Relaxed surfaces of SrNiIr (Imma)

Miller indices refer to the conventional cell with roughly a = 5.3 Å, b = 5.4 Å, c = 7.7 Å. A slab's termination, or an adsorbate's site, needn't be the most stable one. Unless it was free, the lattice is the bulk crystal's, which may come from another functional.

A (001) slab (8 Ir, 8 Ni and 8 Sr atoms), relaxed in RPBE:
24
Lattice="5.4857 0 0 0 10.6421 0 0 0 23.1256" pbc="T T F"
Ni 2.92 0 8.039
Ni 5.308 0 8.039
Sr 1.371 2.713 8.282
Sr 1.371 7.929 8.282
Ir 4.114 1.491 9.645
Ir 4.114 9.151 9.645
Ir 4.114 4.066 9.715
Ir 4.114 6.576 9.715
Sr 1.371 0 10.612
Sr 1.371 5.321 10.592
Ni 0 2.69 11.563
Ni 2.743 2.69 11.563
Ni 0 7.952 11.563
Ni 2.743 7.952 11.563
Sr 4.114 0 12.513
Sr 4.114 5.321 12.534
Ir 1.371 4.066 13.411
Ir 1.371 6.576 13.411
Ir 1.371 1.491 13.48
Ir 1.371 9.151 13.48
Sr 4.114 2.713 14.844
Sr 4.114 7.929 14.844
Ni 0.178 0 15.087
Ni 2.565 0 15.087

A (001) slab with CO added as an adsorbate (1 C, 8 Ir, 8 Ni, 1 O and 8 Sr atoms), relaxed in RPBE with the first 14 atoms held:
26
Lattice="5.4857 0 0 0 10.6421 0 0 0 23.1256" pbc="T T F"
Ni 2.92 0 6.789
Ni 5.308 0 6.789
Sr 1.371 2.713 7.032
Sr 1.371 7.929 7.032
Ir 4.114 1.491 8.395
Ir 4.114 9.151 8.395
Ir 4.114 4.066 8.465
Ir 4.114 6.576 8.465
Sr 1.371 5.321 9.342
Sr 1.371 0 9.362
Ni 0 2.69 10.313
Ni 2.743 2.69 10.313
Ni 0 7.952 10.313
Ni 2.743 7.952 10.313
Sr 4.143 0 11.3
Sr 3.984 5.321 11.297
Ir 1.419 1.418 12.221
Ir 1.252 3.939 12.224
Ir 1.252 6.703 12.224
Ir 1.419 9.224 12.222
C 0.395 5.321 13.302
Sr 4.137 2.794 13.705
Sr 4.137 7.848 13.707
Ni 0.184 0 13.887
Ni 2.603 0 13.874
O 4.868 5.321 14.137
